Relaxed crystal structures

Ag2TiAl (P4mm), relaxed in r2SCAN:
{"group": "P4mm", "cell": {"a": 2.864, "c": 16.222}, "sites": [["Ti", "1a", 0, 0, 0], ["Al", "1b", 0.5, 0.5, 0.12], ["Ti", "1a", 0, 0, 0.2427], ["Al", "1b", 0.5, 0.5, 0.3618], ["Ag", "1a", 0, 0, 0.4811], ["Ag", "1b", 0.5, 0.5, 0.6119], ["Ag", "1a", 0, 0, 0.7404], ["Ag", "1b", 0.5, 0.5, 0.8704]]}

Ag2TiAl (P2/m), relaxed in r2SCAN:
{"group": "P2/m", "cell": {"a": 4.993, "b": 2.874, "c": 13.986, "beta": 90.2}, "sites": [["Ti", "1a", 0, 0, 0], ["Al", "1e", 0.5, 0.5, 0], ["Ti", "2m", 0.3197, 0, 0.159], ["Al", "2n", 0.8236, 0.5, 0.1657], ["Ag", "2m", 0.66, 0, 0.3264], ["Ag", "2n", 0.162, 0.5, 0.3295], ["Ag", "1c", 0, 0, 0.5], ["Ag", "1h", 0.5, 0.5, 0.5]]}

TiCuAg2 (P4/nmm), relaxed in r2SCAN:
{"group": "P4/nmm", "origin": 2, "cell": {"a": 3.006, "c": 13.964}, "sites": [["Ti", "2c", 0.25, 0.25, 0.0641], ["Cu", "2c", 0.25, 0.25, 0.8254], ["Ag", "2c", 0.25, 0.25, 0.292], ["Ag", "2c", 0.25, 0.25, 0.5686]]}

TiAgGe2 (P-1), relaxed in r2SCAN:
{"group": "P-1", "cell": {"a": 4.971, "b": 5.008, "c": 18.183, "alpha": 90.03, "beta": 91.55, "gamma": 119.43}, "sites": [["Ti", "2i", 0.258, 0.0039, 0.0601], ["Ge", "2i", 0.5913, 0.6714, 0.0602], ["Ge", "2i", 0.9256, 0.3372, 0.06], ["Ti", "2i", 0.2737, 0.5122, 0.1807], ["Ge", "2i", 0.6072, 0.176, 0.1813], ["Ge", "2i", 0.9414, 0.8509, 0.1822], ["Ti", "2i", 0.7878, 0.5174, 0.2981], ["Ge", "2i", 0.1495, 0.2022, 0.306], ["Ge", "2i", 0.4304, 0.8488, 0.3057], ["Ag", "2i", 0.1438, 0.6586, 0.4381], ["Ag", "2i", 0.4768, 0.3201, 0.4384], ["Ag", "2i", 0.8085, 0.9873, 0.4261]]}

TiAg2Au (P2/m), relaxed in r2SCAN:
{"group": "P2/m", "cell": {"a": 4.927, "b": 2.964, "c": 18.775, "beta": 90.97}, "sites": [["Ti", "2m", 0.1876, 0, 0.0623], ["Au", "2n", 0.6826, 0.5, 0.0606], ["Ti", "2m", 0.8391, 0, 0.1801], ["Au", "2n", 0.3354, 0.5, 0.1841], ["Ag", "2m", 0.5138, 0, 0.3102], ["Ag", "2n", 1.0091, 0.5, 0.3101], ["Ag", "2m", 0.1713, 0, 0.4371], ["Ag", "2n", 0.6709, 0.5, 0.4364]]}

TiCuAg2 (P4/nmm), relaxed in r2SCAN:
{"group": "P4/nmm", "origin": 2, "cell": {"a": 3.034, "c": 27.433}, "sites": [["Cu", "2c", 0.25, 0.25, 0.0236], ["Ti", "2c", 0.25, 0.25, 0.9221], ["Ti", "2c", 0.25, 0.25, 0.142], ["Cu", "2c", 0.25, 0.25, 0.8026], ["Ag", "2c", 0.25, 0.25, 0.2563], ["Ag", "2c", 0.25, 0.25, 0.6735], ["Ag", "2c", 0.25, 0.25, 0.3957], ["Ag", "2c", 0.25, 0.25, 0.5348]]}

TiPdAg2 (P2/m), relaxed in r2SCAN:
{"group": "P2/m", "cell": {"a": 4.901, "b": 2.874, "c": 18.626, "beta": 90.05}, "sites": [["Ti", "2m", 0.1978, 0, 0.0627], ["Pd", "2n", 0.6843, 0.5, 0.0585], ["Ti", "2m", 0.8235, 0, 0.1741], ["Pd", "2n", 0.3288, 0.5, 0.1813], ["Ag", "2m", 0.5017, 0, 0.3068], ["Ag", "2n", -0.0013, 0.5, 0.3053], ["Ag", "2m", 0.1666, 0, 0.4355], ["Ag", "2n", 0.6668, 0.5, 0.4354]]}

TiAuHg2 (P4/nmm), relaxed in r2SCAN:
{"group": "P4/nmm", "origin": 2, "cell": {"a": 3.329, "c": 14.681}, "sites": [["Ti", "2c", 0.25, 0.25, 0.0546], ["Au", "2c", 0.25, 0.25, 0.8488], ["Hg", "2c", 0.25, 0.25, 0.2774], ["Hg", "2c", 0.25, 0.25, 0.5748]]}

TiCuAg2 (P4/nmm), relaxed in r2SCAN:
{"group": "P4/nmm", "origin": 2, "cell": {"a": 3.036, "c": 41.047}, "sites": [["Ti", "2c", 0.25, 0.25, 0.0213], ["Cu", "2c", 0.25, 0.25, 0.9424], ["Cu", "2c", 0.25, 0.25, 0.0891], ["Ti", "2c", 0.25, 0.25, 0.8748], ["Ti", "2c", 0.25, 0.25, 0.1681], ["Cu", "2c", 0.25, 0.25, 0.795], ["Ag", "2c", 0.25, 0.25, 0.2443], ["Ag", "2c", 0.25, 0.25, 0.7088], ["Ag", "2c", 0.25, 0.25, 0.3375], ["Ag", "2c", 0.25, 0.25, 0.6161], ["Ag", "2c", 0.25, 0.25, 0.4304], ["Ag", "2c", 0.25, 0.25, 0.5232]]}

TiCuAg2 (Pmmn), relaxed in r2SCAN:
{"group": "Pmmn", "origin": 2, "cell": {"a": 5.615, "b": 4.598, "c": 4.826}, "sites": [["Ti", "2a", 0.25, 0.25, 0.6453], ["Cu", "2b", 0.25, 0.75, 0.3428], ["Ag", "4f", -0.0013, 0.25, 0.1635]]}
